Relaxed structures: Pm-3m TbHg(111) on R-3m GaGeTe(0001)

4 cells of TbHg(111) on 7 of GaGeTe(0001), with [01-1] along [41-50]; the film is strained by +2.6% and +2.6% in the plane and −1.4% along its normal. The learned potential PET-MAD placed the film on the substrate, for up to three pairs of terminations. DFT then relaxed up to 6 Å on each side of the interface, with the rest of the substrate held and the rest of the film rigid, and the same atoms of each slab alone.

The interface (28 Ga, 28 Ge, 24 Hg, 24 Tb and 28 Te atoms), relaxed in r2SCAN+rVV10:
132
Lattice="-2.0269 10.5322 0 -8.1077 -7.0215 0 0 0 48" pbc="T T F"
Te -6.073 -3.508 7.153
Te -8.1 0.002 7.153
Te -4.046 0.002 7.153
Te -10.127 3.513 7.153
Te -6.073 3.513 7.153
Te -2.019 3.513 7.153
Te -4.046 7.024 7.153
Ga -8.101 -2.338 8.41
Ga -4.047 -2.338 8.41
Ga -6.074 1.173 8.41
Ga -2.021 1.173 8.41
Ga -8.101 4.684 8.41
Ga -4.047 4.684 8.41
Ga -2.021 8.194 8.41
Ge -8.107 -2.341 10.833
Ge -4.053 -2.341 10.833
Ge -6.08 1.17 10.833
Ge -2.026 1.17 10.833
Ge -8.107 4.681 10.833
Ge -4.053 4.681 10.833
Ge -2.026 8.192 10.833
Ge -8.108 -4.681 11.645
Ge -6.081 -1.17 11.645
Ge -2.027 -1.17 11.645
Ge -8.108 2.341 11.645
Ge -4.054 2.341 11.645
Ge -6.081 5.851 11.645
Ge -2.027 5.851 11.645
Ga -8.108 -4.681 14.069
Ga -6.081 -1.17 14.069
Ga -2.027 -1.17 14.069
Ga -8.108 2.341 14.069
Ga -4.054 2.341 14.069
Ga -6.081 5.851 14.069
Ga -2.027 5.851 14.069
Te -6.081 -3.511 15.329
Te -8.108 0 15.329
Te -4.054 0 15.329
Te 0 0 15.329
Te -6.081 3.511 15.329
Te -2.027 3.511 15.329
Te -4.054 7.021 15.329
Te -8.108 -4.681 18.895
Te -6.081 -1.17 18.895
Te -2.027 -1.17 18.895
Te -8.108 2.341 18.895
Te -4.054 2.341 18.895
Te -6.081 5.851 18.895
Te -2.027 5.851 18.895
Ga -6.081 -3.511 20.155
Ga -8.108 0 20.155
Ga -4.054 0 20.155
Ga 0 0 20.155
Ga -6.081 3.511 20.155
Ga -2.027 3.511 20.155
Ga -4.054 7.021 20.155
Ge -6.081 -3.511 22.579
Ge -8.108 0 22.579
Ge -4.054 0 22.579
Ge 0 0 22.579
Ge -6.081 3.511 22.579
Ge -2.027 3.511 22.579
Ge -4.054 7.021 22.579
Ge -2.032 1.142 23.348
Ge -6.053 1.193 23.349
Ge -2.027 8.187 23.337
Ge -8.117 -2.367 23.351
Ge -8.077 4.697 23.354
Ge -4.065 4.683 23.38
Ge -4.099 -2.316 23.582
Ga -7.356 -2.218 25.663
Ga -5.708 0.489 25.663
Ga -1.833 0.963 25.796
Ga -7.845 4.593 25.796
Ga -1.915 8.069 25.768
Ga -4.037 4.576 25.853
Ga -4.866 -1.879 26.104
Te -7.777 2.093 26.734
Te -1.744 5.639 26.774
Te -7.92 -4.713 26.883
Te -3.849 2.201 27.046
Te -1.583 -1.221 27.454
Te -5.98 5.342 27.659
Te -6.566 -0.63 28.845
Tb -4.029 -2.31 28.928
Tb -5.989 2.528 29.284
Tb -0.548 0.901 29.502
Tb -1.421 6.668 29.628
Hg -7.731 -3.192 30.637
Hg -4.382 5.862 30.616
Hg -3.39 0.468 30.686
Hg -8.705 2.499 30.666
Tb -2.561 3.445 31.538
Tb -7.484 5.238 31.559
Tb -3.593 8.646 31.685
Tb -6.448 -0.239 31.775
Hg -4.496 -2.51 32.538
Hg -5.548 2.764 32.481
Hg -0.452 0.971 32.672
Hg -1.455 6.197 32.687
Tb -7.531 -3.104 33.713
Tb -3.483 0.536 33.727
Tb -8.531 2.2 33.665
Tb -4.496 5.678 33.711
Hg -6.502 -0.109 34.733
Hg -2.449 3.402 34.733
Hg -7.516 5.157 34.733
Hg -3.462 8.668 34.733
Tb -4.476 -2.449 35.785
Tb -0.422 1.062 35.785
Tb -5.489 2.817 35.785
Tb -1.435 6.328 35.785
Hg -7.523 -3.035 36.789
Hg -3.469 0.475 36.789
Hg -8.537 2.231 36.789
Hg -4.483 5.742 36.789
Tb -6.501 -0.114 37.838
Tb -2.447 3.397 37.838
Tb -7.515 5.152 37.838
Tb -3.461 8.663 37.838
Hg -4.481 -2.447 39.025
Hg -0.427 1.064 39.025
Hg -5.494 2.82 39.025
Hg -1.44 6.33 39.025
Tb -7.514 -3.033 39.874
Tb -3.46 0.478 39.874
Tb -8.527 2.233 39.874
Tb -4.473 5.744 39.874
Hg -6.505 -0.103 40.787
Hg -2.451 3.408 40.787
Hg -7.519 5.163 40.787
Hg -3.465 8.674 40.787

The strained slab of Pm-3m TbHg(111) alone (24 Hg and 24 Tb atoms), relaxed in r2SCAN+rVV10:
48
Lattice="-2.0269 10.5322 0 -8.1077 -7.0215 0 0 0 25.6" pbc="T T F"
Tb -4.476 -2.456 7.324
Tb -0.451 1.015 7.33
Tb -5.507 2.783 7.329
Tb -1.453 6.321 7.325
Hg -7.528 -3.047 7.973
Hg -3.476 0.469 7.981
Hg -8.54 2.224 7.974
Hg -4.489 5.734 7.972
Tb -6.521 -0.169 9.201
Tb -2.465 3.358 9.186
Tb -7.534 5.116 9.187
Tb -3.486 8.606 9.211
Hg -4.503 -2.515 10.29
Hg -0.433 1.025 10.291
Hg -5.506 2.772 10.289
Hg -1.448 6.265 10.289
Tb -7.535 -3.092 11.222
Tb -3.477 0.425 11.213
Tb -8.546 2.18 11.207
Tb -4.491 5.682 11.224
Hg -6.506 -0.136 12.313
Hg -2.452 3.374 12.313
Hg -7.519 5.13 12.313
Hg -3.465 8.64 12.313
Tb -4.479 -2.477 13.365
Tb -0.425 1.034 13.365
Tb -5.492 2.789 13.365
Tb -1.439 6.3 13.365
Hg -7.527 -3.063 14.37
Hg -3.473 0.448 14.37
Hg -8.54 2.203 14.37
Hg -4.486 5.714 14.37
Tb -6.505 -0.142 15.419
Tb -2.451 3.369 15.419
Tb -7.518 5.124 15.419
Tb -3.464 8.635 15.419
Hg -4.484 -2.474 16.605
Hg -0.43 1.037 16.605
Hg -5.497 2.792 16.605
Hg -1.444 6.303 16.605
Tb -7.517 -3.061 17.454
Tb -3.463 0.45 17.454
Tb -8.53 2.205 17.454
Tb -4.477 5.716 17.454
Hg -6.509 -0.131 18.368
Hg -2.455 3.38 18.368
Hg -7.522 5.136 18.368
Hg -3.468 8.646 18.368

The interface (28 Ga, 28 Ge, 24 Hg, 24 Tb and 28 Te atoms), relaxed in r2SCAN+rVV10:
132
Lattice="-2.0269 10.5322 0 -8.1077 -7.0215 0 0 0 48" pbc="T T F"
Te -6.073 -3.508 7.222
Te -8.1 0.002 7.222
Te -4.046 0.002 7.222
Te -10.127 3.513 7.222
Te -6.073 3.513 7.222
Te -2.019 3.513 7.222
Te -4.046 7.024 7.222
Ga -8.101 -2.338 8.479
Ga -4.047 -2.338 8.479
Ga -6.074 1.173 8.479
Ga -2.021 1.173 8.479
Ga -8.101 4.684 8.479
Ga -4.047 4.684 8.479
Ga -2.021 8.194 8.479
Ge -8.107 -2.341 10.902
Ge -4.053 -2.341 10.902
Ge -6.08 1.17 10.902
Ge -2.026 1.17 10.902
Ge -8.107 4.681 10.902
Ge -4.053 4.681 10.902
Ge -2.026 8.192 10.902
Ge -8.108 -4.681 11.714
Ge -6.081 -1.17 11.714
Ge -2.027 -1.17 11.714
Ge -8.108 2.341 11.714
Ge -4.054 2.341 11.714
Ge -6.081 5.851 11.714
Ge -2.027 5.851 11.714
Ga -8.108 -4.681 14.138
Ga -6.081 -1.17 14.138
Ga -2.027 -1.17 14.138
Ga -8.108 2.341 14.138
Ga -4.054 2.341 14.138
Ga -6.081 5.851 14.138
Ga -2.027 5.851 14.138
Te -6.081 -3.511 15.398
Te -8.108 0 15.398
Te -4.054 0 15.398
Te 0 0 15.398
Te -6.081 3.511 15.398
Te -2.027 3.511 15.398
Te -4.054 7.021 15.398
Te -8.108 -4.681 18.964
Te -6.081 -1.17 18.964
Te -2.027 -1.17 18.964
Te -8.108 2.341 18.964
Te -4.054 2.341 18.964
Te -6.081 5.851 18.964
Te -2.027 5.851 18.964
Ga -6.081 -3.511 20.224
Ga -8.108 0 20.224
Ga -4.054 0 20.224
Ga 0 0 20.224
Ga -6.081 3.511 20.224
Ga -2.027 3.511 20.224
Ga -4.054 7.021 20.224
Ge -6.081 -3.511 22.648
Ge -8.108 0 22.648
Ge -4.054 0 22.648
Ge 0 0 22.648
Ge -6.081 3.511 22.648
Ge -2.027 3.511 22.648
Ge -4.054 7.021 22.648
Ge -8.106 -2.343 23.434
Ge -4.062 -2.347 23.434
Ge -2.021 1.18 23.44
Ge -2.014 8.183 23.436
Ge -6.088 1.169 23.466
Ge -8.098 4.686 23.472
Ge -4.047 4.668 23.468
Ga -4.104 -2.391 25.869
Ga -8.117 -2.347 25.864
Ga -6.123 1.136 25.94
Ga -2.036 1.276 25.879
Ga -3.989 4.663 25.941
Ga -1.942 8.163 25.874
Ga -8.131 4.737 25.953
Te -2.021 -1.159 26.95
Te -8.14 -4.612 27.307
Te -6.11 -1.238 27.261
Te -4.084 2.27 27.295
Te -8.157 2.394 27.304
Te -5.99 5.867 27.28
Te -1.962 5.853 27.287
Hg -6.035 -4.785 29.74
Hg -6.982 0.54 29.736
Hg -2.956 4.089 29.738
Hg -1.959 -1.224 29.797
Tb -8.01 -2.407 30.061
Tb -3.969 1.203 30.401
Tb -9.003 2.817 30.417
Tb -5.065 6.368 30.396
Hg -4.997 -1.786 31.408
Hg -0.926 1.715 31.419
Hg -6.01 3.469 31.442
Hg -1.949 6.939 31.43
Tb -6.055 -4.705 32.606
Tb -1.955 -1.224 32.615
Tb -7.014 0.455 32.605
Tb -2.923 4.065 32.608
Hg -8.043 -2.411 33.486
Hg -3.978 1.108 33.57
Hg -9.043 2.846 33.57
Hg -5.002 6.371 33.553
Tb -4.99 -1.812 34.611
Tb -0.936 1.699 34.611
Tb -6.004 3.454 34.611
Tb -1.95 6.965 34.611
Hg -6.003 -4.738 35.662
Hg -1.95 -1.227 35.662
Hg -7.017 0.528 35.662
Hg -2.963 4.039 35.662
Tb -8.033 -2.402 36.725
Tb -3.979 1.109 36.725
Tb -9.046 2.864 36.725
Tb -4.993 6.375 36.725
Hg -4.998 -1.811 37.743
Hg -0.944 1.699 37.743
Hg -6.012 3.455 37.743
Hg -1.958 6.965 37.743
Tb -6.01 -4.748 38.855
Tb -1.956 -1.237 38.855
Tb -7.024 0.518 38.855
Tb -2.97 4.029 38.855
Hg -8.036 -2.4 40.115
Hg -3.982 1.111 40.115
Hg -9.049 2.867 40.115
Hg -4.995 6.377 40.115
Tb -4.998 -1.82 40.728
Tb -0.944 1.691 40.728
Tb -6.012 3.446 40.728
Tb -1.958 6.957 40.728

The strained slab of Pm-3m TbHg(111) alone (24 Hg and 24 Tb atoms), relaxed in r2SCAN+rVV10:
48
Lattice="-2.0269 10.5322 0 -8.1077 -7.0215 0 0 0 25.6" pbc="T T F"
Hg -6.006 -4.746 7.305
Hg -1.954 -1.238 7.304
Hg -7.021 0.52 7.302
Hg -2.966 4.03 7.304
Tb -4.989 6.381 8.144
Tb -8.029 -2.391 8.152
Tb -3.977 1.118 8.152
Tb -9.043 2.873 8.153
Hg -4.99 -1.818 9.017
Hg -0.938 1.695 9.018
Hg -6.006 3.448 9.018
Hg -1.953 6.96 9.017
Tb -6.004 -4.74 10.218
Tb -1.951 -1.228 10.216
Tb -7.016 0.523 10.216
Tb -2.965 4.038 10.217
Hg -8.039 -2.417 11.234
Hg -3.986 1.093 11.235
Hg -9.052 2.846 11.234
Hg -4.997 6.364 11.216
Tb -4.993 -1.822 12.245
Tb -0.939 1.689 12.245
Tb -6.007 3.445 12.245
Tb -1.953 6.955 12.245
Hg -6.007 -4.747 13.297
Hg -1.953 -1.236 13.297
Hg -7.02 0.519 13.297
Hg -2.966 4.03 13.297
Tb -8.036 -2.412 14.359
Tb -3.982 1.099 14.359
Tb -9.05 2.854 14.359
Tb -4.996 6.365 14.359
Hg -5.001 -1.821 15.377
Hg -0.948 1.69 15.377
Hg -6.015 3.445 15.377
Hg -1.961 6.956 15.377
Tb -6.013 -4.757 16.49
Tb -1.959 -1.247 16.49
Tb -7.027 0.509 16.49
Tb -2.973 4.02 16.49
Hg -8.039 -2.409 17.75
Hg -3.985 1.101 17.75
Hg -9.053 2.857 17.75
Hg -4.999 6.368 17.75
Tb -5.002 -1.829 18.362
Tb -0.948 1.682 18.362
Tb -6.015 3.437 18.362
Tb -1.961 6.948 18.362
